Relaxed structures: Fm-3m LaH2(110) on Fd-3m MgAl2O4(100)

3 cells of LaH2(110) on 2 of MgAl2O4(100), with [001] along [011]; the film is strained by +0.9% and −4.9% in the plane and +0.3% along its normal. The learned potential PET-MAD placed the film on the substrate, for up to three pairs of terminations. DFT then relaxed up to 6 Å on each side of the interface, with the rest of the substrate held and the rest of the film rigid, and the same atoms of each slab alone.

The interface (36 Al, 36 H, 18 La, 18 Mg and 72 O atoms), relaxed in r2SCAN+rVV10:
180
Lattice="5.7005 0 0 0 11.401 0 0 0 43.2" pbc="T T F"
O 1.285 3.203 6.752
O 1.285 8.904 6.752
O 4.088 4.568 7.301
O 4.088 10.269 7.301
Al 5.66 3.941 7.386
Al 5.66 9.642 7.386
Mg 2.751 3.095 7.923
Mg 2.751 8.796 7.923
O 5.614 1.124 8.997
Al 4.183 5.614 9.035
O 5.614 6.825 8.997
Al 4.183 11.314 9.035
O 2.785 1.272 9.102
O 0.094 4.374 9.127
O 2.785 6.973 9.102
O 0.094 10.075 9.127
Al 1.347 0.054 9.361
O 2.715 4.439 9.372
Al 1.347 5.754 9.361
O 2.715 10.139 9.372
Mg 0.008 2.702 10.166
Mg 0.008 8.403 10.166
O 4.086 0.012 11.045
O 4.086 5.713 11.045
O 1.56 0.078 11.164
Al 2.87 1.448 11.189
Al 2.835 4.282 11.21
O 1.56 5.779 11.164
Al 2.87 7.149 11.189
Al 2.835 9.983 11.21
O 1.573 2.844 11.312
O 4.125 2.849 11.29
O 1.573 8.545 11.312
O 4.125 8.55 11.29
Mg 5.639 5.698 12.212
Mg 5.639 11.399 12.212
O 2.85 1.578 13.103
O 2.85 4.122 13.103
O 2.85 7.279 13.103
O 2.85 9.823 13.103
Al 1.425 2.85 13.211
Al 4.275 2.85 13.211
Al 1.425 8.551 13.211
Al 4.275 8.551 13.211
O 0 1.578 13.32
O 0 4.122 13.32
O 0 7.279 13.32
O 0 9.823 13.32
Mg 2.85 0 14.219
Mg 2.85 5.7 14.219
O 1.272 2.85 15.118
O 4.429 2.85 15.118
O 1.272 8.551 15.118
O 4.429 8.551 15.118
Al 0 1.425 15.227
Al 0 4.275 15.227
Al 0 7.126 15.227
Al 0 9.976 15.227
O 1.272 0 15.335
O 4.429 0 15.335
O 1.272 5.7 15.335
O 4.429 5.7 15.335
Mg 2.85 2.85 16.235
Mg 2.85 8.551 16.235
O 0 1.272 17.134
O 0 4.429 17.134
O 0 6.972 17.134
O 0 10.129 17.134
Al 1.425 0 17.242
Al 4.275 0 17.242
Al 1.425 5.7 17.242
Al 4.275 5.7 17.242
O 2.85 1.272 17.351
O 2.85 4.429 17.351
O 2.85 6.972 17.351
O 2.85 10.129 17.351
Mg 0 2.85 18.25
Mg 0 8.551 18.25
O 1.578 0 19.149
O 4.122 0 19.149
O 1.578 5.7 19.149
O 4.122 5.7 19.149
Al 2.85 1.425 19.258
Al 2.85 4.275 19.258
Al 2.85 7.126 19.258
Al 2.85 9.976 19.258
O 1.578 2.85 19.366
O 4.122 2.85 19.366
O 1.578 8.551 19.366
O 4.122 8.551 19.366
Mg 5.695 11.345 20.239
Mg 0.006 5.657 20.267
O 2.856 1.561 21.142
O 2.865 4.131 21.197
O 2.853 7.267 21.193
O 2.835 9.825 21.177
O 0.003 1.573 21.256
Al 1.454 2.838 21.272
Al 4.257 2.829 21.286
O 0.013 7.268 21.339
Al 4.25 8.543 21.279
Al 1.407 8.589 21.274
O 0.032 4.103 21.44
O 5.629 9.801 21.395
Mg 2.887 0.013 22.325
Mg 3.007 5.682 22.39
Al 0 1.318 23.044
O 1.282 2.699 23.145
O 4.426 2.722 23.223
Al 0.062 7.09 23.158
O 1.184 8.622 23.165
O 4.4 8.43 23.291
O 4.493 0.042 23.361
Al 5.616 4.084 23.357
O 4.696 5.659 23.416
Al 5.589 9.979 23.385
O 1.27 11.383 23.39
O 1.614 6.205 23.685
Mg 2.671 8.097 24.272
Mg 2.071 2.789 24.964
O 0.531 4.176 25.058
Al 1.776 10.85 25.145
O 0.093 10.128 25.273
Al 1.79 5.59 25.422
O 1.517 1.07 25.925
O 3.049 6.978 25.9
H 0.513 6.688 26.127
H 3.43 2.856 26.349
La 4.808 0.928 26.488
La 4.546 4.964 26.515
La 4.547 8.756 26.646
H 3.416 10.662 27.016
H 5.405 2.953 27.449
H 5.221 10.622 28.061
H 4.679 6.826 28.318
H 3.403 1.169 28.438
La 1.803 3.026 28.433
H 0.386 1.161 28.544
H 3.282 4.843 28.543
La 1.841 6.797 28.473
H 0.522 8.705 28.501
H 0.42 4.908 28.557
H 3.192 8.777 28.577
La 1.804 10.69 28.605
H 3.227 3.044 30.414
H 0.478 3.054 30.416
La 4.703 1.14 30.536
La 4.697 4.949 30.533
H 0.508 6.817 30.464
H 3.186 6.819 30.459
La 4.707 8.697 30.524
H 0.433 10.607 30.544
H 3.263 10.612 30.489
H 0.362 1.127 32.474
H 3.34 1.126 32.475
La 1.855 3.026 32.463
H 0.362 4.927 32.474
H 3.34 4.927 32.475
La 1.855 6.826 32.463
H 0.362 8.727 32.474
H 3.34 8.727 32.475
La 1.855 10.627 32.463
La 4.705 1.126 34.511
H 0.453 3.026 34.474
H 3.25 3.028 34.471
La 4.705 4.926 34.511
H 0.453 6.826 34.474
H 3.25 6.829 34.471
La 4.705 8.726 34.511
H 0.453 10.627 34.474
H 3.25 10.629 34.471
La 1.854 3.024 36.288
La 1.854 6.825 36.288
La 1.854 10.625 36.288
H 0.463 1.121 36.541
H 3.237 1.122 36.524
H 0.463 4.922 36.541
H 3.237 4.923 36.524
H 0.463 8.722 36.541
H 3.237 8.723 36.524

The strained slab of Fm-3m LaH2(110) alone (36 H and 18 La atoms), relaxed in r2SCAN+rVV10:
54
Lattice="5.7005 0 0 0 11.401 0 0 0 24" pbc="T T F"
H 0.418 3.049 6.981
H 3.292 3.048 6.977
H 0.419 6.849 6.98
H 3.292 6.849 6.978
H 0.419 10.649 6.98
H 3.292 10.649 6.978
La 4.706 1.148 7.164
La 4.706 4.949 7.163
La 4.706 8.749 7.163
H 0.393 1.15 8.986
H 3.319 1.149 8.985
La 1.856 3.05 8.979
H 3.319 4.95 8.985
H 0.392 4.95 8.986
La 1.856 6.85 8.979
H 3.319 8.75 8.985
H 0.392 8.75 8.986
La 1.856 10.65 8.979
La 4.706 1.149 10.996
H 0.494 3.049 11.005
H 3.218 3.05 11.005
La 4.706 4.95 10.996
H 0.493 6.85 11.005
H 3.218 6.85 11.004
La 4.706 8.75 10.996
H 0.494 10.65 11.005
H 3.218 10.65 11.004
H 0.365 1.15 13.004
H 3.342 1.149 13.006
La 1.858 3.049 12.993
H 0.365 4.95 13.004
H 3.342 4.949 13.006
La 1.858 6.849 12.993
H 3.342 8.75 13.006
H 0.365 8.75 13.004
La 1.858 10.649 12.993
La 4.707 1.148 15.041
H 0.455 3.049 15.004
H 3.253 3.051 15.002
La 4.707 4.949 15.041
H 0.455 6.849 15.004
H 3.253 6.851 15.002
La 4.707 8.749 15.041
H 0.455 10.649 15.004
H 3.253 10.652 15.002
La 1.857 3.047 16.818
La 1.857 6.847 16.818
La 1.857 10.648 16.818
H 0.465 1.144 17.072
H 3.239 1.145 17.055
H 0.465 4.945 17.072
H 3.239 4.945 17.055
H 0.465 8.745 17.072
H 3.239 8.746 17.055
